Relaxed surfaces of N2LaBa2 (R-3m)

Miller indices refer to the conventional cell with roughly a = 3.9 Å, c = 31.4 Å. A slab's termination, or an adsorbate's site, needn't be the most stable one. Unless it was free, the lattice is the bulk crystal's, which may come from another functional.

A (0001) slab (2 Ba, 1 La and 2 N atoms), relaxed in r2SCAN+rVV10:
5
Lattice="3.8293 0 0 -1.9146 3.3163 0 0 0 21.8355" pbc="T T F"
Ba 0 0 7.917
N 1.915 1.105 9.406
La 0 2.211 10.918
N 0 0 12.43
Ba 1.915 1.105 13.919

A (01-12) slab (10 Ba, 5 La and 10 N atoms), relaxed in r2SCAN+rVV10:
25
Lattice="3.8293 0 0 0 10.9282 0 0 0 31.9" pbc="T T F"
Ba 0 2.148 7.864
N 1.915 0.938 9.055
La 0 10.056 9.761
N 1.915 8.48 10.435
Ba 0 6.652 10.571
Ba 1.915 1.821 11.443
N 0 10.895 11.993
La 1.915 9.102 12.782
N 0 7.44 13.399
Ba 1.915 5.655 13.995
Ba 0 0.79 14.629
N 1.915 10.002 15.357
La 0 8.245 15.95
N 1.915 6.487 16.543
Ba 0 4.771 17.271
Ba 1.915 10.834 17.905
N 0 9.05 18.501
La 1.915 7.387 19.118
N 0 5.594 19.907
Ba 1.915 3.74 20.457
Ba 0 9.838 21.329
N 1.915 8.009 21.465
La 0 6.434 22.139
N 1.915 4.623 22.845
Ba 0 3.413 24.036

A (0 1 -1 11) slab (12 Ba, 6 La and 12 N atoms), relaxed in r2SCAN+rVV10:
30
Lattice="3.8293 0 0 1.9146 16.1986 0 0 0 28.3643" pbc="T T F"
Ba 3.829 5.399 7.852
N 1.915 7.002 8.64
La 3.829 8.733 8.978
Ba 3.829 12.341 9.157
N 1.915 10.602 9.406
Ba 1.915 2.652 10.049
N 3.829 4.456 10.443
La 1.915 6.237 10.967
N 3.829 8.131 11.274
Ba 1.915 10.008 11.868
Ba 3.829 0.106 12.235
N 1.915 1.98 12.687
La 3.829 3.737 13.123
N 1.915 5.578 13.575
Ba 3.829 7.403 13.937
Ba 3.829 13.81 14.428
N 1.915 15.634 14.789
La 1.915 1.277 15.242
N 3.829 3.034 15.677
Ba 1.915 4.908 16.13
Ba 1.915 11.205 16.496
N 3.829 13.082 17.091
La 1.915 14.976 17.397
N 1.915 0.558 17.922
Ba 3.829 2.362 18.315
N 1.915 10.61 18.958
Ba 3.829 8.871 19.207
La 3.829 12.48 19.386
N 1.915 14.21 19.725
Ba 3.829 15.814 20.512

A (01-18) slab (12 Ba, 6 La and 12 N atoms), relaxed in r2SCAN+rVV10:
30
Lattice="3.8293 0 0 0 13.8832 0 0 0 29.0181" pbc="T T F"
Ba 0 6.197 7.778
Ba 0 13.276 7.983
N 1.915 7.923 8.309
La 0 9.684 8.372
N 1.915 11.604 8.507
Ba 1.915 3.841 10.395
N 0 5.712 10.478
La 1.915 7.522 10.72
N 0 9.469 10.737
Ba 1.915 11.401 11.036
Ba 0 1.72 12.97
N 1.915 3.623 13.132
La 0 5.422 13.263
N 1.915 7.296 13.399
Ba 0 9.165 13.459
N 0 1.458 15.619
Ba 1.915 13.473 15.559
La 1.915 3.333 15.755
N 0 5.131 15.886
Ba 1.915 7.035 16.048
Ba 0 11.237 17.982
La 0 1.232 18.298
N 1.915 13.169 18.281
N 1.915 3.043 18.54
Ba 0 4.914 18.623
N 0 11.034 20.511
La 1.915 12.954 20.646
N 0 0.832 20.709
Ba 1.915 9.362 21.035
Ba 1.915 2.558 21.24

A (10-11) slab (10 Ba, 5 La and 10 N atoms), relaxed in r2SCAN+rVV10 with the first 15 atoms held:
25
Lattice="3.8293 0 0 -1.9146 10.7592 0 0 0 34.0133" pbc="T T F"
N 0 1.712 12.455
Ba 1.915 7.985 12.918
La 1.915 0.341 13.708
Ba 0 3.456 14.497
N 1.915 9.729 14.961
N 1.915 2.052 15.754
Ba 0 8.325 16.217
La 0 0.681 17.007
Ba 1.915 3.797 17.796
N 0 10.07 18.26
N 0 2.393 19.052
Ba 1.915 8.666 19.516
La 1.915 1.022 20.305
Ba 0 4.138 21.095
N 1.915 10.41 21.558
Ba 0 1.915 7.686
N 1.915 1.402 9.291
La 1.915 10.718 10.631
Ba 1.915 3.158 11.137
N 0 9.612 11.828
N 1.915 2.511 22.186
Ba 0 8.964 22.876
La 0 1.404 23.383
N 0 10.72 24.722
Ba 1.915 10.207 26.328

A (1 2 -3 11) slab (18 Ba, 9 La and 18 N atoms), relaxed in r2SCAN+rVV10:
45
Lattice="10.1314 0 0 -3.6183 11.6473 0 0 0 25.8597" pbc="T T F"
Ba -0.875 8.77 6.708
Ba 5.348 1.118 8.125
N -2.485 8.615 8.368
La 5.554 9.976 8.49
N 3.581 11.42 8.902
Ba 6.415 6.509 8.968
Ba 1.649 0.811 9.237
N 4.427 8.194 9.483
La 2.166 9.629 9.695
N 0.141 11.18 9.789
Ba 2.799 6.162 9.994
La -1.455 9.108 10.49
N 0.741 7.685 10.622
N 6.617 10.793 10.576
Ba 8.047 0.706 11.015
Ba -0.707 5.619 11.252
N 7.256 7.076 11.586
La 5.02 8.574 11.866
N 2.876 10.201 11.998
Ba 4.342 0.194 12.205
Ba 5.763 5.049 12.65
N 3.683 6.587 12.552
La 1.447 8.185 12.93
Ba -2.868 11.321 13.21
N -0.788 9.784 13.308
Ba 2.171 4.529 13.655
N 0.018 6.169 13.862
La -2.126 7.796 13.994
N 5.77 9.295 14.274
Ba 3.601 10.752 14.608
Ba 8.597 4.017 14.845
N 2.154 8.686 15.237
N 6.409 5.577 15.284
La 4.35 7.263 15.369
Ba 0.096 10.208 15.866
N 2.754 5.19 16.071
La 0.729 6.741 16.165
N -1.532 8.176 16.377
Ba 4.864 3.912 16.623
Ba 6.611 9.861 16.892
N -0.686 4.95 16.958
La 7.472 6.394 17.369
N 5.38 7.756 17.491
Ba 1.165 3.605 17.735
Ba 3.769 7.6 19.152

A (0 2 -2 13) slab (16 Ba, 8 La and 16 N atoms), relaxed in r2SCAN+rVV10:
40
Lattice="3.8293 0 0 1.9146 25.7811 0 0 0 25.7434" pbc="T T F"
Ba 3.829 19.745 8.316
Ba 3.829 6.784 8.431
Ba 3.829 12.666 8.635
Ba 1.915 25.487 8.759
La 3.829 16.195 8.949
N 1.915 18.107 8.96
La 3.829 3.238 9.071
N 1.915 5.145 9.08
N 1.915 14.453 9.056
N 1.915 1.495 9.184
N 3.829 12.404 11.336
N 3.829 16.143 11.336
N 3.829 3.193 11.461
Ba 1.915 10.566 11.455
La 1.915 14.27 11.454
Ba 1.915 18.097 11.483
N 1.915 25.233 11.47
La 1.915 1.315 11.579
Ba 1.915 5.133 11.606
Ba 3.829 23.395 11.582
Ba 3.829 8.583 14.137
La 3.829 12.401 14.165
Ba 3.829 16.103 14.161
Ba 3.829 3.151 14.289
N 1.915 10.524 14.283
N 1.915 14.265 14.273
Ba 1.915 21.401 14.261
La 1.915 25.227 14.289
N 1.915 1.313 14.407
N 3.829 23.355 14.408
N 3.829 12.222 16.56
N 3.829 8.572 16.664
La 1.915 10.479 16.672
N 1.915 25.045 16.688
N 1.915 21.391 16.783
La 3.829 23.303 16.794
Ba 1.915 14.01 16.985
Ba 1.915 1.051 17.108
Ba 1.915 6.932 17.312
Ba 3.829 19.753 17.428

A (01-15) slab (10 Ba, 5 La and 10 N atoms), relaxed in r2SCAN+rVV10:
25
Lattice="3.8293 0 0 1.9146 12.0452 0 0 0 28.7453" pbc="T T F"
Ba 1.915 9.475 7.614
N 3.829 7.975 8.481
La 1.915 6.065 8.743
Ba 1.915 2.533 8.832
N 3.829 4.352 9.045
Ba 3.829 8.298 11.001
N 1.915 6.356 11.112
La 3.829 4.452 11.477
N 1.915 2.658 11.666
Ba 3.829 0.801 11.88
Ba 1.915 6.597 13.851
N 3.829 4.745 14.171
La 1.915 2.915 14.373
N 3.829 1.085 14.575
Ba 3.829 11.278 14.895
Ba 3.829 5.029 16.866
N 1.915 3.172 17.079
La 3.829 1.378 17.269
N 3.829 11.519 17.634
Ba 1.915 9.577 17.744
N 3.829 1.478 19.7
Ba 1.915 3.296 19.913
La 3.829 11.81 20.003
N 1.915 9.9 20.264
Ba 3.829 8.4 21.131

A (10-17) slab (12 Ba, 6 La and 12 N atoms), relaxed in r2SCAN+rVV10 with the first 22 atoms held:
30
Lattice="3.8293 0 0 -1.9146 13.2066 0 0 0 36.3566" pbc="T T F"
N 1.915 7.939 12.377
N 0 4.873 13.23
Ba 1.915 10.471 13.275
La 0 7.377 14.147
Ba 1.915 4.284 15.02
N 0 9.882 15.064
N 1.915 6.816 15.917
Ba 0 12.414 15.962
La 1.915 9.32 16.835
Ba 0 6.227 17.707
N 1.915 11.825 17.752
Ba 0 1.15 18.65
N 0 8.759 18.605
La 0 11.264 19.522
N 1.915 0.562 20.439
Ba 1.915 8.17 20.394
Ba 1.915 3.093 21.337
N 1.915 10.702 21.292
La 0 0 22.209
N 0 2.505 23.127
Ba 0 10.113 23.082
N 0 12.645 23.98
Ba 1.915 5.544 8.18
N 0 5.915 9.833
Ba 0 8.369 10.498
La 1.915 5.298 11.693
La 1.915 2.08 24.664
Ba 1.915 12.215 25.858
N 0 1.462 26.523
Ba 1.915 1.833 28.176

A (11-29) slab (14 Ba, 7 La and 14 N atoms), relaxed in r2SCAN+rVV10:
35
Lattice="6.6325 0 0 -1.1054 12.1462 0 0 0 28.7763" pbc="T T F"
Ba 5.664 9.257 7.51
N 4.196 8.039 8.96
Ba 3.226 5.843 9.366
La 2.181 9.227 9.534
N -0.119 10.326 9.948
Ba 4.648 11.97 10.121
N 1.281 7.253 10.502
La 5.513 8.385 10.998
Ba -0.019 4.97 11.221
N 3.283 9.923 11.549
N 4.442 6.168 12.063
Ba 1.085 11.249 12.215
La 2.2 7.539 12.737
Ba 3.329 3.971 12.985
N 0.008 8.986 13.449
N 1.072 5.399 13.632
Ba 4.425 10.327 13.993
La 5.527 6.714 14.388
Ba -0.004 3.101 14.783
N 3.35 8.029 15.144
N 4.414 4.441 15.327
Ba 1.092 9.456 15.791
La 2.222 5.888 16.04
Ba 3.337 2.179 16.562
N -0.02 7.26 16.713
N 1.139 3.505 17.227
Ba 4.441 8.457 17.555
La 5.542 5.043 17.778
N 3.14 6.174 18.274
Ba 6.406 1.458 18.655
N 4.541 3.101 18.828
La 2.241 4.2 19.243
Ba 1.196 7.585 19.41
N 0.226 5.388 19.816
Ba 5.39 4.17 21.267

A (1 2 -3 14) slab (20 Ba, 10 La and 20 N atoms), relaxed in r2SCAN+rVV10:
50
Lattice="10.1314 0 0 0 12.1964 0 0 0 27.127" pbc="T T F"
Ba 9.843 7.601 7.58
N 7.684 8.09 8.619
Ba 1.859 0.32 8.711
La 5.631 9.558 8.758
Ba 6.387 6.062 8.915
N 3.676 10.984 9.294
N 4.439 7.719 9.626
Ba 8.252 12.103 9.832
Ba 2.778 5.685 9.884
N 0.615 7.164 10.029
La 2.2 9.241 10.025
N 0.247 10.835 10.283
La 8.638 8.591 10.756
N 6.645 10.199 10.898
Ba 9.458 5.013 10.998
Ba 4.55 11.818 11.451
N 7.271 6.431 11.66
La 5.014 7.922 11.973
Ba 5.758 4.291 12.262
N 2.933 9.473 12.348
N 3.581 5.899 12.585
Ba 0.756 11.173 12.737
La 1.424 7.416 13.16
Ba 2.135 3.76 13.468
N 9.366 8.857 13.523
N 0.042 5.317 13.604
Ba 7.273 10.414 13.659
La 7.984 6.757 13.967
Ba 8.652 3.001 14.389
N 5.826 8.275 14.542
N 6.475 4.701 14.779
Ba 3.65 9.882 14.865
La 4.394 6.252 15.154
N 2.137 7.742 15.467
Ba 4.857 2.356 15.676
Ba 10.082 9.161 16.128
N 2.763 3.974 16.229
La 0.77 5.583 16.371
N 9.16 3.339 16.844
La 7.207 4.933 17.102
N 8.793 7.009 17.098
Ba 6.63 8.488 17.243
Ba 1.155 2.071 17.295
N 4.969 6.455 17.501
N 5.732 3.189 17.833
Ba 3.021 8.111 18.212
Ba 7.549 1.657 18.415
La 3.777 4.615 18.369
N 1.724 6.083 18.508
Ba 9.696 6.573 19.547

A (1 1 -2 12) slab (14 Ba, 7 La and 14 N atoms), relaxed in r2SCAN+rVV10 with the first 15 atoms held:
35
Lattice="6.6325 0 0 2.2108 13.1603 0 0 0 28.6546" pbc="T T F"
N 3.316 8.803 12.082
Ba 3.316 2.907 12.571
La 2.211 6.475 12.77
Ba 7.738 10.043 12.969
N 1.105 4.147 13.459
N 6.633 7.689 13.639
Ba 6.633 1.792 14.128
La 5.527 5.361 14.327
Ba 4.422 8.929 14.526
N 4.422 3.033 15.016
N 3.316 6.574 15.196
Ba 3.316 0.678 15.685
La 2.211 4.246 15.884
Ba 7.738 7.815 16.083
N 1.105 1.919 16.573
Ba 5.693 8.925 7.907
N 4.186 7.532 9.133
Ba 3.227 5.303 9.16
La 2.205 8.623 9.928
N 1.3 6.492 10.511
N 6.54 9.602 10.502
Ba 6.642 4.125 10.913
Ba 4.757 11.257 10.916
La 5.52 7.523 11.217
N 4.507 5.109 11.909
N 6.548 5.613 16.746
La 5.534 3.198 17.438
Ba 4.412 6.596 17.742
Ba 8.508 12.625 17.739
N 3.121 4.229 18.143
N 4.514 1.119 18.152
La 2.217 2.099 18.727
N 6.869 3.189 19.521
Ba 1.195 5.419 19.495
Ba 5.362 1.797 20.748

A (1 1 -2 12) slab (22 Ba, 11 La and 22 N atoms), relaxed in r2SCAN+rVV10 with the first 15 atoms held:
55
Lattice="6.6325 0 0 2.2108 13.1603 0 0 0 34.8828" pbc="T T F"
N 3.316 6.574 15.196
Ba 3.316 0.678 15.685
La 2.211 4.246 15.884
Ba 7.738 7.815 16.083
N 1.105 1.919 16.573
N 6.633 5.46 16.753
Ba 2.211 12.724 17.242
La 5.527 3.132 17.441
Ba 4.422 6.701 17.641
N 4.422 0.804 18.13
N 3.316 4.346 18.31
Ba 5.527 11.61 18.799
La 2.211 2.018 18.998
Ba 1.105 5.586 19.198
N 3.316 12.85 19.687
Ba 5.679 8.811 7.882
N 4.185 7.435 9.147
Ba 3.226 5.216 9.238
La 2.173 8.539 9.884
N 6.508 9.557 10.437
N 1.269 6.445 10.542
Ba 4.653 11.187 10.825
Ba 6.63 4.108 10.91
La 5.499 7.507 11.225
N 4.483 5.092 11.922
N 3.287 8.96 11.966
Ba 3.322 2.87 12.554
La 2.17 6.412 12.835
Ba 7.719 10.163 12.822
N 1.112 4.163 13.4
N 6.625 7.691 13.705
Ba 6.636 1.81 14.117
La 5.502 5.359 14.331
Ba 4.42 9.007 14.431
N 4.418 3.025 15.014
N 6.636 3.239 19.869
Ba 2.213 10.417 20.452
La 5.552 0.905 20.552
Ba 4.418 4.455 20.766
N 6.64 11.733 21.178
N 3.309 2.101 21.483
La 4.463 13.013 22.048
Ba 5.546 9.262 22.06
Ba 1.099 3.395 22.328
N 3.345 10.465 22.917
N 6.571 1.173 22.961
La 7.766 11.918 23.658
Ba 4.424 2.156 23.973
Ba 1.98 8.238 24.058
N 5.364 12.979 24.341
N 6.757 9.868 24.446
La 4.46 10.886 24.999
Ba 1.195 1.049 25.645
N 2.447 11.99 25.736
Ba 7.586 10.614 27.001
